Relaxed point defects in TiGe2 (Fddd)

Each is one defect in a periodic cell, named by the atoms that it adds and removes. Nearby atoms may have rearranged, and its site needn't be the most stable one. Unless it was free, the lattice is the bulk crystal's, which may come from another functional.

One interstitial O atom (Ge32OTi16), relaxed in r2SCAN with the lattice free:
49
Lattice="-8.6828 5.0834 -0.0043 8.6774 5.074 0.0285 -0.0194 5.0577 -8.7577" pbc="T T T"
Ti 1.186 5.648 -7.67
Ge -6.13 8.216 -7.686
Ti -3.216 8.207 -7.688
Ge 2.603 8.248 -7.669
Ti 5.503 8.257 -7.676
Ge -4.679 10.757 -7.666
Ge -1.78 10.76 -7.667
Ti 1.105 10.763 -7.655
Ge 3.924 10.776 -7.67
Ge -2.027 5.743 -7.641
Ge -0.35 8.323 -7.586
Ge -0.346 13.227 -7.619
Ge 0.385 4.431 -5.496
Ge -3.957 6.956 -5.485
Ti -1.086 6.951 -5.479
Ge 1.802 6.984 -5.495
Ge 4.745 6.959 -5.48
Ti -5.417 9.479 -5.493
Ge -2.537 9.49 -5.487
Ti 3.276 9.503 -5.47
Ti -1.079 12.023 -5.457
Ge 1.797 12.043 -5.468
Ge 0.4 9.549 -5.419
Ge 6.171 9.451 -5.41
Ge -1.724 3.146 -3.293
Ti 1.111 3.15 -3.31
Ge -6.105 5.711 -3.327
Ti -3.213 5.698 -3.307
Ge -0.343 5.689 -3.288
Ge 2.589 5.704 -3.327
Ti 5.478 5.684 -3.285
Ge -4.694 8.232 -3.288
Ge -1.771 8.21 -3.347
Ti 1.108 8.227 -3.272
Ge 3.978 8.24 -3.293
Ge -0.355 10.8 -3.237
Ge 5.984 7.07 -1.151
Ge -3.954 4.447 -1.111
Ti -1.043 4.418 -1.09
Ge 4.728 4.432 -1.109
Ge 1.877 4.527 -1.126
Ti -5.441 6.948 -1.095
Ge -2.542 6.932 -1.107
Ge 0.39 6.959 -1.089
Ti 3.227 6.965 -1.109
Ti -1.099 9.349 -1.117
Ge 1.952 9.453 -1.121
Ge 0.536 2.198 -1.019
O -0.387 0.712 -0.168
